Relaxed surfaces of CsW2TaN6 (I41/a)

Miller indices refer to the conventional cell with roughly a = 14.8 Å, c = 15.6 Å. A slab's termination, or an adsorbate's site, needn't be the most stable one. Unless it was free, the lattice is the bulk crystal's, which may come from another functional.

A (100) slab (16 Cs, 96 N, 16 Ta and 32 W atoms), relaxed in r2SCAN with the first 76 atoms held:
160
Lattice="14.891 0 0 0 15.5202 0 0 0 31.4914" pbc="T T F"
W 5.89 5.171 12.9
N 1.755 5.629 12.939
N 9.2 9.891 12.939
W 13.335 10.349 12.9
N 5.924 0.298 13.025
N 5.72 3.347 13.031
N 13.165 12.173 13.031
N 13.37 15.222 13.025
N 7.556 5.676 13.445
N 0.11 9.845 13.445
W 12.804 1.363 13.57
W 5.359 14.157 13.57
W 9.621 2.517 13.659
Cs 13.164 5.665 13.671
Cs 5.719 9.855 13.671
W 2.176 13.003 13.659
N 10.975 1.281 13.97
Cs 2.075 1.785 14.019
N 4.639 6.011 13.991
N 10.16 7.227 14.02
N 2.714 8.293 14.02
N 12.084 9.509 13.991
Cs 9.521 13.735 14.019
N 3.53 14.239 13.97
Ta 6.279 1.856 14.091
Ta 13.725 13.664 14.091
N 10.167 4.178 14.225
W 2.846 6.469 14.19
W 10.292 9.051 14.19
N 2.721 11.342 14.225
N 8.142 1.984 14.607
Ta 9.1 5.736 14.58
Ta 1.655 9.784 14.58
N 0.696 13.537 14.607
N 13.752 1.896 15.049
N 6.307 13.624 15.049
N 5.145 1.796 15.635
N 12.59 13.725 15.635
N 2.301 5.965 15.856
N 9.746 9.556 15.856
N 8.584 5.864 16.442
N 1.139 9.657 16.442
Ta 13.236 2.024 16.912
N 14.195 5.777 16.885
N 6.749 9.744 16.885
Ta 5.791 13.496 16.912
W 4.599 1.291 17.302
N 12.17 3.582 17.267
N 4.724 11.938 17.267
W 12.045 14.229 17.302
Ta 1.166 5.904 17.401
Ta 8.612 9.616 17.401
N 12.177 0.533 17.472
N 2.807 1.749 17.5
Cs 5.37 5.975 17.472
N 11.361 6.479 17.522
N 3.916 9.041 17.522
Cs 12.816 9.545 17.472
N 10.252 13.771 17.5
N 4.731 14.987 17.472
Cs 9.172 2.095 17.821
W 12.715 5.243 17.833
W 5.27 10.277 17.833
Cs 1.727 13.425 17.821
W 9.532 6.397 17.921
W 2.087 9.123 17.921
N 14.781 2.085 18.046
N 7.335 13.436 18.046
N 1.726 4.413 18.46
N 1.521 7.462 18.467
N 8.967 8.058 18.467
N 9.171 11.107 18.46
N 5.691 2.131 18.552
W 1.556 2.589 18.592
W 9.001 12.931 18.592
N 13.136 13.389 18.552
N 12.867 7.638 8.872
N 5.421 7.883 8.872
N 9.093 0.172 9.232
N 1.647 15.348 9.232
N 12.417 4.165 9.69
N 4.972 11.356 9.69
Ta 13.179 5.952 9.869
Ta 5.733 9.568 9.869
N 14.478 1.842 9.996
N 7.033 13.678 9.996
Ta 1.449 1.688 10.058
Ta 8.895 13.832 10.058
N 11.654 1.196 10.249
Cs 5.941 1.472 10.158
N 2.891 6.448 10.177
N 10.337 9.073 10.177
Cs 13.386 14.048 10.158
N 4.208 14.324 10.249
W 4.679 7.018 10.312
W 12.125 8.503 10.312
W 12.873 2.566 10.517
N 2.067 3.542 10.474
N 0.062 5.775 10.513
N 7.508 9.745 10.513
N 9.512 11.978 10.474
W 5.428 12.954 10.517
Cs 8.994 6.099 10.622
Cs 1.549 9.421 10.622
W 9.877 0.895 10.721
W 2.432 14.625 10.721
W 1.744 5.281 11.052
N 5.772 5.705 11.105
N 13.217 9.815 11.105
W 9.19 10.239 11.052
N 12.186 6.905 11.238
N 4.741 8.616 11.238
N 2.207 0.738 11.553
N 9.653 14.782 11.553
N 9.192 2.33 11.805
N 1.746 13.19 11.805
N 13.055 2.764 12.348
N 5.609 12.756 12.348
N 9.282 4.996 19.143
N 1.836 10.524 19.143
N 13.145 5.43 19.687
N 5.699 10.09 19.687
N 5.238 7.022 19.938
N 12.684 8.498 19.938
N 10.15 0.856 20.253
N 2.705 14.665 20.253
N 1.674 2.055 20.387
W 5.701 2.479 20.439
W 13.147 13.041 20.439
N 9.119 13.465 20.387
W 12.459 6.865 20.77
W 5.014 8.656 20.77
Cs 13.342 1.661 20.87
Cs 5.897 13.859 20.87
N 7.383 1.985 20.979
N 5.379 4.218 21.017
W 9.463 5.194 20.974
W 2.018 10.326 20.974
N 12.824 11.302 21.017
N 14.829 13.535 20.979
W 2.766 0.743 21.179
N 10.683 6.564 21.242
N 3.237 8.956 21.242
W 10.212 14.778 21.179
N 4.554 1.313 21.315
Cs 1.504 6.288 21.334
Cs 8.95 9.232 21.334
N 12 14.208 21.315
Ta 5.996 6.072 21.434
Ta 13.442 9.449 21.434
N 7.858 5.918 21.495
N 0.413 9.602 21.495
Ta 9.158 1.808 21.622
Ta 1.712 13.712 21.622
N 9.919 3.596 21.801
N 2.474 11.925 21.801
N 13.244 7.588 22.26
N 5.798 7.932 22.26
N 9.47 0.123 22.62
N 2.024 15.398 22.62

A (100) slab (16 Cs, 96 N, 16 Ta and 32 W atoms), relaxed in r2SCAN with the first 84 atoms held:
160
Lattice="14.891 0 0 0 15.5202 0 0 0 33.1033" pbc="T T F"
N 5.145 1.796 12.719
N 12.59 13.725 12.719
N 2.301 5.965 12.939
N 9.746 9.556 12.939
N 8.584 5.864 13.525
N 1.139 9.657 13.525
Ta 13.236 2.024 13.995
N 14.195 5.777 13.968
N 6.749 9.744 13.968
Ta 5.791 13.496 13.995
W 4.599 1.291 14.385
N 12.17 3.582 14.35
N 4.724 11.938 14.35
W 12.045 14.229 14.385
Ta 1.166 5.904 14.484
Ta 8.612 9.616 14.484
N 12.177 0.533 14.555
N 2.807 1.749 14.584
Cs 5.37 5.975 14.555
N 11.361 6.479 14.605
N 3.916 9.041 14.605
Cs 12.816 9.545 14.555
N 10.252 13.771 14.584
N 4.731 14.987 14.555
Cs 9.172 2.095 14.904
W 12.715 5.243 14.916
W 5.27 10.277 14.916
Cs 1.727 13.425 14.904
W 9.532 6.397 15.004
W 2.087 9.123 15.004
N 14.781 2.085 15.13
N 7.335 13.436 15.13
N 1.726 4.413 15.543
N 1.521 7.462 15.55
N 8.967 8.058 15.55
N 9.171 11.107 15.543
N 5.691 2.131 15.635
N 13.136 13.389 15.635
W 1.556 2.589 15.675
W 9.001 12.931 15.675
N 9.221 5.161 16.358
N 1.776 10.359 16.358
N 13.115 5.161 16.745
N 5.67 10.359 16.745
W 5.89 2.589 17.428
W 13.335 12.931 17.428
N 1.755 2.131 17.468
N 9.2 13.389 17.468
N 5.72 4.413 17.56
N 5.924 7.462 17.553
N 13.37 8.058 17.553
N 13.165 11.107 17.56
N 7.556 2.085 17.974
N 0.11 13.436 17.974
W 12.804 6.397 18.099
W 5.359 9.123 18.099
Cs 13.164 2.095 18.199
W 9.621 5.243 18.188
W 2.176 10.277 18.188
Cs 5.719 13.425 18.199
N 10.16 0.533 18.549
N 4.639 1.749 18.52
Cs 2.075 5.975 18.548
N 10.975 6.479 18.499
N 3.53 9.041 18.499
Cs 9.521 9.545 18.548
N 12.084 13.771 18.52
N 2.714 14.987 18.549
Ta 6.279 5.904 18.619
Ta 13.725 9.616 18.619
W 2.846 1.291 18.719
W 10.292 14.229 18.719
N 10.167 3.582 18.753
N 2.721 11.938 18.753
Ta 9.1 2.024 19.108
N 8.142 5.777 19.135
N 0.696 9.744 19.135
Ta 1.655 13.496 19.108
N 13.752 5.864 19.578
N 6.307 9.657 19.578
N 5.145 5.965 20.164
N 12.59 9.556 20.164
N 2.301 1.796 20.385
N 9.746 13.725 20.385
N 11.116 2.181 9.8
N 3.671 13.339 9.8
N 3.72 5.974 9.881
N 11.165 9.546 9.881
N 4.889 0.536 10.164
N 12.334 14.984 10.164
N 7.291 6.103 10.386
N 14.737 9.418 10.386
W 5.509 5.548 10.482
W 12.955 9.972 10.482
N 7.845 1.597 10.635
N 5.488 3.741 10.622
N 12.933 11.779 10.622
N 0.399 13.923 10.635
W 9.542 2.303 10.874
W 2.097 13.217 10.874
W 12.021 1.087 11.005
Ta 5.947 1.91 10.984
Ta 13.393 13.61 10.984
W 4.576 14.433 11.005
Cs 12.686 5.11 11.051
Cs 5.241 10.41 11.051
N 10.246 6.978 11.196
N 2.8 8.543 11.196
Cs 1.844 1.835 11.466
N 9.494 4.018 11.458
W 3.223 6.773 11.497
W 10.669 8.747 11.497
N 2.049 11.502 11.458
Cs 9.289 13.685 11.466
Ta 8.793 5.801 11.603
Ta 1.347 9.719 11.603
N 10.445 1.125 12.04
N 13.421 1.837 12.035
N 5.004 6.563 11.987
N 12.449 8.957 11.987
N 5.975 13.683 12.035
N 3 14.395 12.04
N 11.891 1.125 21.063
N 8.916 1.837 21.068
N 2.442 6.563 21.116
N 9.887 8.957 21.116
N 1.47 13.683 21.068
N 4.445 14.395 21.063
Ta 13.544 5.801 21.5
Ta 6.098 9.719 21.5
Cs 5.602 1.835 21.637
N 12.842 4.018 21.645
W 4.222 6.773 21.607
W 11.668 8.747 21.607
N 5.397 11.502 21.645
Cs 13.047 13.685 21.637
N 12.091 6.978 21.907
N 4.645 8.543 21.907
W 10.315 1.087 22.098
Ta 1.498 1.91 22.119
Cs 9.65 5.11 22.052
Cs 2.205 10.41 22.052
Ta 8.944 13.61 22.119
W 2.87 14.433 22.098
W 12.794 2.303 22.229
W 5.349 13.217 22.229
N 14.492 1.597 22.469
N 1.958 3.741 22.481
N 9.403 11.779 22.481
N 7.046 13.923 22.469
W 1.936 5.548 22.621
W 9.382 9.972 22.621
N 0.154 6.103 22.718
N 7.6 9.418 22.718
N 2.557 0.536 22.939
N 10.002 14.984 22.939
N 3.726 5.974 23.222
N 11.171 9.546 23.222
N 11.22 2.181 23.304
N 3.775 13.339 23.304
